Relaxed structures: Ia-3 Mg3P2(110) on Fd-3m Mg2GeO4(110)

1 cell of Mg3P2(110) on 2 of Mg2GeO4(110), with [1-11] along [1-1-2]; the film is strained by −2.9% and −2.9% in the plane and +1.9% along its normal. The learned potential PET-MAD placed the film on the substrate, for up to three pairs of terminations. DFT then relaxed up to 6 Å on each side of the interface, with the rest of the substrate held and the rest of the film rigid, and the same atoms of each slab alone.

The interface (Ge28Mg116O112P40), relaxed in r2SCAN+rVV10:
296
Lattice="5.813 8.2208 0 -5.813 8.2208 0 0 0 56" pbc="T T F"
O -0.288 0.49 7.099
O -0.289 8.711 7.099
Mg -2.081 8.115 7.171
Mg 3.732 8.115 7.171
O -3.316 9.433 7.432
O 2.497 9.433 7.432
Ge -5.675 8.104 8.633
Ge 0.138 8.104 8.633
O -4.298 7.002 8.698
O -1.424 6.987 8.682
O 1.515 7.002 8.698
O 4.389 6.987 8.682
O -1.579 3.234 8.768
O 1.434 3.309 8.824
Ge -3.014 10.429 8.773
Ge 2.799 10.429 8.773
O -1.579 11.455 8.768
O 1.434 11.53 8.824
Mg -1.484 5.1 9.11
Mg -1.484 13.321 9.11
Mg 1.44 5.15 9.167
Mg 1.44 13.371 9.167
O 0.042 0.933 10.107
Mg -0.059 2.958 10.056
Mg -2.878 7.283 10.146
Mg 2.935 7.283 10.146
O 0.042 9.153 10.107
Mg -0.059 11.178 10.056
O -2.898 9.299 10.226
O 2.915 9.299 10.226
O -0.037 5.124 10.369
O -2.905 5.2 10.399
O 2.908 5.2 10.399
O -0.037 13.345 10.369
O -1.441 3.061 11.692
O 1.438 3.066 11.699
O -4.356 7.21 11.692
O -1.46 7.224 11.695
O 1.457 7.21 11.692
O 4.354 7.224 11.695
Mg -1.451 9.25 11.671
Mg 4.361 9.25 11.671
Mg -4.353 9.252 11.665
Mg 1.46 9.252 11.665
O -1.441 11.282 11.692
O 1.438 11.287 11.699
Ge -0.006 6.214 11.762
Ge -2.91 12.278 11.759
Ge 2.903 12.278 11.759
Ge -0.006 14.435 11.762
O 0 1.03 13.157
Mg 0 3.083 13.16
O -2.906 5.14 13.162
O 0 5.136 13.162
O 2.906 5.14 13.162
Mg -2.906 7.193 13.16
Mg 2.907 7.193 13.16
O -2.906 9.246 13.157
O 2.906 9.246 13.157
O 0 9.25 13.157
Mg 0 11.304 13.16
O 0 13.357 13.162
Ge 0 0 14.613
O -1.45 3.085 14.613
O 1.45 3.085 14.613
Mg -1.453 5.138 14.613
Mg 1.453 5.138 14.613
O -4.357 7.191 14.613
O -1.456 7.191 14.613
O 1.456 7.191 14.613
O 4.357 7.191 14.613
Ge 0 8.221 14.613
Ge -2.906 10.276 14.613
Ge 2.906 10.276 14.613
O -1.45 11.306 14.613
O 1.45 11.306 14.613
Mg -1.453 13.359 14.613
Mg 1.453 13.359 14.613
O 0 1.03 16.069
Mg 0 3.083 16.066
O -2.906 5.14 16.064
O 0 5.136 16.064
O 2.906 5.14 16.064
Mg -2.906 7.193 16.066
Mg 2.907 7.193 16.066
O -2.906 9.246 16.069
O 2.906 9.246 16.069
O 0 9.25 16.069
Mg 0 11.304 16.066
O 0 13.357 16.064
O -1.45 3.081 17.52
O 1.45 3.081 17.52
Ge -2.907 4.11 17.52
Ge 2.906 4.11 17.52
Ge 0 6.166 17.52
O -4.357 7.195 17.52
O -1.456 7.195 17.52
O 1.456 7.195 17.52
O 4.357 7.195 17.52
Mg -4.36 9.248 17.52
Mg -1.453 9.248 17.52
Mg 1.453 9.248 17.52
Mg 4.36 9.248 17.52
O -1.45 11.302 17.52
O 1.451 11.302 17.52
Ge 0 14.387 17.52
O 0 1.03 18.97
Mg 0 3.083 18.973
O -2.906 5.14 18.976
O 0 5.136 18.976
O 2.906 5.14 18.976
Mg -2.906 7.193 18.973
Mg 2.907 7.193 18.973
O -2.906 9.246 18.97
O 2.906 9.246 18.97
O 0 9.25 18.97
Mg 0 11.304 18.973
O 0 13.357 18.976
Ge 0 0 20.426
O -1.45 3.085 20.426
O 1.45 3.085 20.426
Mg -1.453 5.138 20.426
Mg 1.453 5.138 20.426
O -4.357 7.191 20.426
O -1.456 7.191 20.426
O 1.456 7.191 20.426
O 4.357 7.191 20.426
Ge 0 8.221 20.426
Ge -2.906 10.276 20.426
Ge 2.906 10.276 20.426
O -1.45 11.306 20.426
O 1.45 11.306 20.426
Mg -1.453 13.359 20.426
Mg 1.453 13.359 20.426
O 0 1.03 21.882
Mg 0 3.083 21.879
O -2.906 5.14 21.877
O 0 5.136 21.877
O 2.906 5.14 21.877
Mg -2.906 7.193 21.879
Mg 2.907 7.193 21.879
O -2.906 9.246 21.882
O 2.906 9.246 21.882
O 0 9.25 21.882
Mg 0 11.304 21.879
O 0 13.357 21.877
O -1.448 3.084 23.34
O 1.452 3.09 23.341
Ge -0.001 6.15 23.346
O -4.357 7.182 23.348
O -1.446 7.186 23.343
O 1.445 7.175 23.341
O 4.361 7.196 23.327
Mg -4.355 9.247 23.338
Mg 1.428 9.222 23.313
Mg 4.371 9.239 23.32
O -1.443 11.298 23.312
O 1.447 11.304 23.344
Ge -2.897 12.324 23.325
Ge 2.908 12.32 23.308
Ge -0.007 14.392 23.332
Mg -1.454 9.243 23.356
O -2.914 9.241 24.741
O 2.883 9.224 24.656
O 0.017 0.992 24.831
O -2.884 5.144 24.762
O -0.004 5.138 24.823
O 2.926 5.159 24.76
Mg -2.893 7.211 24.809
Mg 2.92 7.195 24.815
O -0.022 13.405 24.812
Mg 0.011 3.044 24.874
O 0.022 9.202 24.909
Mg -0.053 11.299 24.857
Ge 2.785 10.407 25.964
Ge -2.922 10.403 26.136
O -1.504 11.387 26.128
Mg 1.483 13.351 26.126
O -1.492 3.028 26.192
O 1.429 3.167 26.24
Mg -1.474 5.056 26.213
Mg 1.528 5.081 26.177
O 1.4 11.445 26.171
O -4.382 7.102 26.348
O -1.47 7.124 26.293
O 1.469 7.061 26.289
O 4.338 7.208 26.302
Ge 0.014 8.121 26.333
Mg -1.483 13.338 26.276
Ge -0.005 16.425 26.296
O 2.682 9.518 27.428
O -2.992 9.429 27.532
Mg -2.936 7.508 27.709
Mg 2.728 7.573 27.839
O -0.027 0.74 27.899
O 0.131 8.547 28.041
Mg -1.439 2.284 28.342
P -2.14 4.813 28.685
P 3.52 5.255 28.738
Mg 1.298 9.961 28.919
Mg -4.175 9.808 29.024
Mg -0.707 7.114 29.298
Mg 5.094 7.357 29.33
P 3.32 8.92 29.985
P -2.93 7.961 30.115
Mg -3.759 5.649 30.483
P 0.629 2.874 30.94
Mg 1.944 5.071 30.883
Mg -1.024 12.84 31.083
Mg -1.039 4.634 31.422
P 0.52 10.902 31.372
P 0.284 6.81 31.526
Mg -1.273 9.065 31.478
P 0.126 14.993 31.586
Mg 5.005 9.212 31.727
Mg 1.853 8.623 31.826
P 3.212 4.698 33.203
Mg -3.864 7.117 33.244
Mg 1.745 2.657 33.267
Mg 2.128 11.177 33.471
P -2.393 5.032 33.611
Mg 4.535 6.712 33.673
P 3.419 9.025 33.693
Mg -0.772 6.996 33.807
P -2.303 9.031 33.755
Mg -0.939 11.136 33.819
P 0.473 15.316 35.505
Mg 2.234 4.94 35.592
Mg 1.827 8.775 35.593
Mg 4.9 9.246 35.62
P 0.787 2.813 35.727
P 0.717 11.033 35.729
Mg -0.912 4.598 35.836
P 0.479 6.749 35.949
Mg -3.582 8.908 35.859
Mg 1.821 13.292 35.864
Mg -0.93 11.09 37.61
P 3.433 8.809 37.66
Mg -0.782 15.007 37.66
Mg -1.198 7.051 37.843
P -2.425 4.867 37.882
P 3.385 4.865 37.885
Mg 2.161 10.899 37.922
Mg 1.742 2.942 38.105
P -2.469 9.142 38.105
Mg 1.889 6.866 38.156
P 0.485 11.202 39.817
Mg -0.862 4.658 39.902
Mg 4.545 9.042 39.905
Mg 1.871 13.353 39.928
P 0.244 6.918 40.037
P 0.173 15.138 40.038
Mg -3.936 8.703 40.145
Mg -0.864 9.177 40.174
Mg -1.275 13.01 40.173
P 0.489 2.634 40.259
Mg 1.884 6.98 41.922
P -2.467 4.695 41.967
Mg 1.742 10.899 41.97
Mg -1.201 6.785 42.23
P -2.425 8.976 42.193
P 3.387 8.976 42.191
Mg -3.652 11.166 42.155
P 3.428 5.035 42.418
Mg -0.786 15.273 42.415
Mg -0.923 2.752 42.463
P 0.495 7.093 44.13
Mg -4.015 8.776 44.188
Mg -0.905 9.256 44.218
Mg 2.203 13.186 44.187
P 0.706 2.821 44.339
P 0.808 11.024 44.344
Mg -0.881 12.824 44.416
Mg 1.853 5.059 44.48
Mg 2.273 8.9 44.496
P 0.459 14.98 44.551
Mg -0.92 2.93 46.242
P -2.422 8.82 46.233
Mg -0.814 6.816 46.255
P -2.468 4.885 46.457
P -2.352 13.005 46.516
Mg 4.68 6.995 46.561
Mg -3.705 10.887 46.558
Mg -3.957 6.887 46.843
P 3.421 9.138 46.761
Mg 1.728 11.149 46.76
Mg 1.688 5.255 48.168
Mg -1.112 9.232 48.293
Mg -0.544 12.861 48.406
P 0.506 3.089 48.502
Mg -0.473 0.89 48.573
Mg -1.251 4.85 48.623
Mg 1.766 8.736 48.588
P 0.033 6.972 48.707
P 0.302 15.096 48.745
P 0.593 10.839 48.985
